Relaxed crystal structures

SrSnO3 (Pm-3m), relaxed in r2SCANh:
{"group": "Pm-3m", "cell": {"a": 4.048}, "sites": [["Sr", "1a", 0, 0, 0], ["Sn", "1b", 0.5, 0.5, 0.5], ["O", "3c", 0, 0.5, 0.5]]}

Sr7PdSn8O24 (P4mm), relaxed in r2SCANh:
{"group": "P4mm", "cell": {"a": 8.142, "c": 7.998}, "sites": [["Sr", "1a", 0, 0, 0], ["Sr", "1a", 0, 0, 0.4594], ["Sr", "1b", 0.5, 0.5, 0.0546], ["Sr", "2c", 0.5, 0, 0.0117], ["Sr", "2c", 0.5, 0, 0.4916], ["Pd", "1b", 0.5, 0.5, 0.6729], ["Sn", "4d", 0.246, 0.246, 0.746], ["Sn", "4d", 0.2511, 0.2511, 0.2493], ["O", "4d", 0.213, 0.213, 0.4975], ["O", "4d", 0.2831, 0.2831, 0.9938], ["O", "4e", 0.2444, 0, 0.2142], ["O", "4e", 0.2613, 0, 0.7854], ["O", "4f", 0.2314, 0.5, 0.2636], ["O", "4f", 0.2527, 0.5, 0.6989]]}

SrSnO3 (I4/mmm), relaxed in r2SCANh:
{"group": "I4/mmm", "cell": {"a": 8.105, "c": 8.03}, "sites": [["Sr", "2a", 0, 0, 0], ["Sr", "2b", 0, 0, 0.5], ["Sr", "4c", 0, 0.5, 0], ["Sn", "8f", 0.25, 0.25, 0.25], ["O", "8h", 0.2818, 0.2818, 0], ["O", "16n", 0, 0.2522, 0.2157]]}

Sr7PtSn8O24 (P4mm), relaxed in r2SCANh:
{"group": "P4mm", "cell": {"a": 8.152, "c": 7.996}, "sites": [["Sr", "1a", 0, 0, 0], ["Sr", "1a", 0, 0, 0.4578], ["Sr", "1b", 0.5, 0.5, 0.0559], ["Sr", "2c", 0.5, 0, 0.0114], ["Sr", "2c", 0.5, 0, 0.49], ["Pt", "1b", 0.5, 0.5, 0.6778], ["Sn", "4d", 0.2453, 0.2453, 0.7456], ["Sn", "4d", 0.2511, 0.2511, 0.2487], ["O", "4d", 0.2128, 0.2128, 0.497], ["O", "4d", 0.2829, 0.2829, 0.9931], ["O", "4e", 0.2442, 0, 0.2139], ["O", "4e", 0.261, 0, 0.7853], ["O", "4f", 0.2305, 0.5, 0.2624], ["O", "4f", 0.2514, 0.5, 0.697]]}

Sr7CuSn8O24 (P4mm), relaxed in r2SCANh:
{"group": "P4mm", "cell": {"a": 8.114, "c": 8.009}, "sites": [["Sr", "1a", 0, 0, 0], ["Sr", "1a", 0, 0, 0.4625], ["Sr", "1b", 0.5, 0.5, 0.0528], ["Sr", "2c", 0.5, 0, 0.0144], ["Sr", "2c", 0.5, 0, 0.4969], ["Cu", "1b", 0.5, 0.5, 0.6587], ["Sn", "4d", 0.2481, 0.2481, 0.7472], ["Sn", "4d", 0.2509, 0.2509, 0.2511], ["O", "4d", 0.2134, 0.2134, 0.4991], ["O", "4d", 0.2829, 0.2829, 0.9957], ["O", "4e", 0.2444, 0, 0.2151], ["O", "4e", 0.2644, 0, 0.785], ["O", "4f", 0.2324, 0.5, 0.2666], ["O", "4f", 0.2634, 0.5, 0.7002]]}

Sr7NiSn8O24 (P4mm), relaxed in r2SCANh:
{"group": "P4mm", "cell": {"a": 8.107, "c": 8.019}, "sites": [["Sr", "1a", 0, 0, 0], ["Sr", "1a", 0, 0, 0.4593], ["Sr", "1b", 0.5, 0.5, 0.0503], ["Sr", "2c", 0.5, 0, 0.0148], ["Sr", "2c", 0.5, 0, 0.4955], ["Ni", "1b", 0.5, 0.5, 0.6786], ["Sn", "4d", 0.2484, 0.2484, 0.7454], ["Sn", "4d", 0.2511, 0.2511, 0.25], ["O", "4d", 0.2133, 0.2133, 0.4977], ["O", "4d", 0.2816, 0.2816, 0.9942], ["O", "4e", 0.2435, 0, 0.2141], ["O", "4e", 0.2679, 0, 0.7816], ["O", "4f", 0.2303, 0.5, 0.2639], ["O", "4f", 0.2698, 0.5, 0.6991]]}

Sr7NiSn8O24 (Pm), relaxed in r2SCANh:
{"group": "Pm", "cell": {"a": 8.019, "b": 8.11, "c": 8.07, "beta": 89.66}, "sites": [["Ni", "1a", 0.1387, 0, 0.0027], ["Sr", "1a", 0.5146, 0, 0.5173], ["Sr", "1a", 0.5394, 0, 0.0102], ["Sr", "1a", 0.01, 0, 0.5098], ["Sr", "1b", 0.987, 0.5, 0.9828], ["Sr", "1b", 0.495, 0.5, 0.4856], ["Sr", "1b", 0.5107, 0.5, 0.9944], ["Sr", "1b", 0.9759, 0.5, 0.4841], ["Sn", "2c", 0.2479, 0.2516, 0.2516], ["Sn", "2c", 0.7534, 0.2483, 0.7493], ["Sn", "2c", 0.2496, 0.2528, 0.7487], ["Sn", "2c", 0.7546, 0.2467, 0.2483], ["O", "1a", 0.2682, 0, 0.2059], ["O", "1a", 0.7686, 0, 0.7082], ["O", "1a", 0.7141, 0, 0.2782], ["O", "1a", 0.2072, 0, 0.7747], ["O", "1b", 0.7262, 0.5, 0.775], ["O", "1b", 0.2256, 0.5, 0.2721], ["O", "1b", 0.2939, 0.5, 0.7462], ["O", "1b", 0.7788, 0.5, 0.2252], ["O", "2c", 0.4979, 0.2156, 0.7872], ["O", "2c", 1.0009, 0.2294, 0.3021], ["O", "2c", 0.498, 0.2773, 0.2129], ["O", "2c", 0.0022, 0.288, 0.7084], ["O", "2c", 0.1933, 0.2509, 0.0005], ["O", "2c", 0.7117, 0.2791, 0.4992], ["O", "2c", 0.7779, 0.2314, 0.9987], ["O", "2c", 0.2892, 0.2194, 0.5001]]}

Sr7PtSn8O24 (P4mm), relaxed in r2SCAN:
{"group": "P4mm", "cell": {"a": 8.179, "c": 8.02}, "sites": [["Sr", "1a", 0, 0, 0], ["Sr", "1a", 0, 0, 0.4564], ["Sr", "1b", 0.5, 0.5, 0.0555], ["Sr", "2c", 0.5, 0, 0.0122], ["Sr", "2c", 0.5, 0, 0.4904], ["Pt", "1b", 0.5, 0.5, 0.6773], ["Sn", "4d", 0.2453, 0.2453, 0.7459], ["Sn", "4d", 0.2512, 0.2512, 0.249], ["O", "4d", 0.212, 0.212, 0.4973], ["O", "4d", 0.2837, 0.2837, 0.9933], ["O", "4e", 0.2439, 0, 0.2133], ["O", "4e", 0.2616, 0, 0.7866], ["O", "4f", 0.2296, 0.5, 0.263], ["O", "4f", 0.2514, 0.5, 0.6959]]}

Sr7ZnSn8O24 (P-4m2), relaxed in r2SCANh:
{"group": "P-4m2", "cell": {"a": 8.017, "c": 8.013}, "sites": [["Sr", "1a", 0, 0, 0], ["Sr", "1b", 0.5, 0.5, 0], ["Sr", "1c", 0.5, 0.5, 0.5], ["Sr", "2g", 0, 0.5, 0.0226], ["Sr", "2g", 0, 0.5, 0.5119], ["Zn", "1d", 0, 0, 0.5], ["Sn", "8l", 0.2475, 0.2479, 0.254], ["O", "4h", 0.2192, 0.2192, 0], ["O", "4i", 0.2832, 0.2832, 0.5], ["O", "4j", 0.1881, 0, 0.3113], ["O", "4j", 0.3013, 0, 0.7308], ["O", "4k", 0.1976, 0.5, 0.7743], ["O", "4k", 0.2893, 0.5, 0.2202]]}

Sr7ZnSn8O24 (P4mm), no spin, relaxed in r2SCANh:
{"group": "P4mm", "cell": {"a": 8.112, "c": 8.003}, "sites": [["Sr", "1a", 0, 0, 0], ["Sr", "1a", 0, 0, 0.4668], ["Sr", "1b", 0.5, 0.5, 0.0485], ["Sr", "2c", 0.5, 0, 0.0141], ["Sr", "2c", 0.5, 0, 0.499], ["Zn", "1b", 0.5, 0.5, 0.6258], ["Sn", "4d", 0.2487, 0.2487, 0.7485], ["Sn", "4d", 0.2508, 0.2508, 0.2521], ["O", "4d", 0.2136, 0.2136, 0.5001], ["O", "4d", 0.2833, 0.2833, 0.9972], ["O", "4e", 0.2454, 0, 0.2159], ["O", "4e", 0.2628, 0, 0.7868], ["O", "4f", 0.2353, 0.5, 0.2707], ["O", "4f", 0.2615, 0.5, 0.7005]]}

Sr7PtSn8O24 (P4/mmm), relaxed in r2SCANh:
{"group": "P4/mmm", "cell": {"a": 8.003, "c": 8.074}, "sites": [["Sr", "1a", 0, 0, 0], ["Sr", "1b", 0, 0, 0.5], ["Sr", "1c", 0.5, 0.5, 0], ["Sr", "2e", 0, 0.5, 0.5], ["Sr", "2f", 0, 0.5, 0], ["Pt", "1d", 0.5, 0.5, 0.5], ["Sn", "8r", 0.2539, 0.2539, 0.2506], ["O", "4j", 0.2142, 0.2142, 0], ["O", "4k", 0.3134, 0.3134, 0.5], ["O", "8s", 0.2516, 0, 0.3], ["O", "8t", 0.2375, 0.5, 0.2009]]}

Sr7PtSn8O24 (P1), relaxed in r2SCANh:
{"group": "P1", "cell": {"a": 8.058, "b": 8.066, "c": 8.054, "alpha": 89.96, "beta": 90.12, "gamma": 90.17}, "sites": [["Sn", "1a", 0.992, 0.025, 0.21], ["Sr", "1a", 0.468, 0.4942, 0.2764], ["Sr", "1a", 0.4864, -0.0052, 0.2421], ["Sr", "1a", -0.0333, 0.5006, 0.2744], ["Sr", "1a", 0.9886, 0.996, 0.7381], ["Sr", "1a", 0.4605, 0.4935, 0.7624], ["Sr", "1a", 0.4916, 0.9911, 0.7432], ["Sr", "1a", 0.9725, 0.5024, 0.7572], ["Pt", "1a", 0.2316, 0.2464, 0.0081], ["Sn", "1a", 0.7306, 0.7444, 0.0076], ["Sn", "1a", 0.2303, 0.742, 0.0098], ["Sn", "1a", 0.7246, 0.2501, 0.0045], ["Sn", "1a", 0.2277, 0.2437, 0.5072], ["Sn", "1a", 0.7281, 0.7476, 0.5063], ["Sn", "1a", 0.2284, 0.7479, 0.5057], ["Sn", "1a", 0.7271, 0.2447, 0.5068], ["O", "1a", 0.2745, 0.2193, 0.255], ["O", "1a", 0.7009, 0.7083, 0.2559], ["O", "1a", 0.6945, 0.278, 0.2539], ["O", "1a", 0.2695, 0.7606, 0.2571], ["O", "1a", 0.7538, 0.7841, 0.7596], ["O", "1a", 0.1871, 0.276, 0.7623], ["O", "1a", 0.2081, 0.7206, 0.7605], ["O", "1a", 0.7641, 0.2119, 0.7596], ["O", "1a", 0.4796, 0.7878, -0.0169], ["O", "1a", -0.0158, 0.2659, 0.0625], ["O", "1a", 0.4751, 0.2047, 0.9667], ["O", "1a", -0.0185, 0.7011, 1.0292], ["O", "1a", 0.1744, -0.0012, 0.9958], ["O", "1a", 0.7044, 0.4955, 0.9636], ["O", "1a", 0.7664, 0.9988, 0.0449], ["O", "1a", 0.2804, 0.4902, 0.028], ["O", "1a", 0.4783, 0.718, 0.5379], ["O", "1a", 0.9778, 0.2314, 0.4792], ["O", "1a", 0.477, 0.2714, 0.5426], ["O", "1a", -0.0214, 0.7521, 0.5004], ["O", "1a", 0.2519, -0.0035, 0.544], ["O", "1a", 0.7502, 0.4948, 0.5343], ["O", "1a", 0.6881, 0.9964, 0.4854], ["O", "1a", 0.2098, 0.494, 0.4805]]}
